Relaxed surfaces of NiTiO3 (R-3)

Miller indices refer to the conventional cell with roughly a = 5.0 Å, c = 13.8 Å. A slab's termination, or an adsorbate's site, needn't be the most stable one. Unless it was free, the lattice is the bulk crystal's, which may come from another functional.

A (10-14) slab (12 Ni, 36 O and 12 Ti atoms), relaxed in r2SCAN+U:
60
Lattice="5.042 0 0 0 14.8388 0 0 0 22.6628" pbc="T T F"
O 1.507 1.519 7.449
O 1.507 8.938 7.447
O 4.297 2.753 8.25
O 0.65 6.254 8.271
O 4.301 10.167 8.255
O 0.649 13.671 8.272
Ti 0.202 0.666 8.454
Ti 0.201 8.09 8.453
Ni 5.033 4.495 8.555
Ni 5.038 11.908 8.559
Ti 2.623 2.195 8.736
Ti 2.622 9.615 8.736
O 3.399 0.329 9.003
Ni 2.464 5.949 9.031
O 3.398 7.747 9.002
Ni 2.464 13.368 9.03
O 1.907 3.941 9.114
O 1.906 11.36 9.105
O 1.012 1.241 9.961
O 1.015 8.662 9.959
O 4.019 5.096 10.076
O 4.014 12.514 10.076
O 3.239 2.375 10.797
O 3.238 9.798 10.794
O 1.707 6.011 10.916
O 1.703 13.429 10.914
Ni 2.539 0.455 11.068
Ti 2.511 4.049 11.064
Ni 2.538 7.875 11.067
Ti 2.509 11.472 11.066
Ni 5.016 1.844 11.607
Ti 0.002 5.665 11.606
Ni 5.013 9.264 11.606
Ti 5.04 13.085 11.607
O 0.807 3.708 11.759
O 0.8 11.127 11.759
O 4.314 7.34 11.88
O 4.315 14.761 11.88
O 3.537 4.619 12.599
O 3.53 12.04 12.6
O 1.499 1.059 12.713
O 1.496 8.478 12.714
Ni 0.045 3.769 13.644
O 0.604 5.776 13.567
Ni 0.048 11.189 13.645
O 0.604 13.194 13.562
O 4.153 1.968 13.669
O 4.155 9.388 13.672
Ti 4.931 0.1 13.936
Ti 4.931 7.522 13.937
Ni 2.516 5.227 14.113
Ni 2.523 12.64 14.123
Ti 2.31 1.632 14.22
Ti 2.311 9.048 14.22
O 1.857 3.466 14.405
O 3.253 6.968 14.421
O 1.862 10.882 14.404
O 3.259 14.38 14.426
O 1.006 0.776 15.224
O 1.005 8.198 15.225
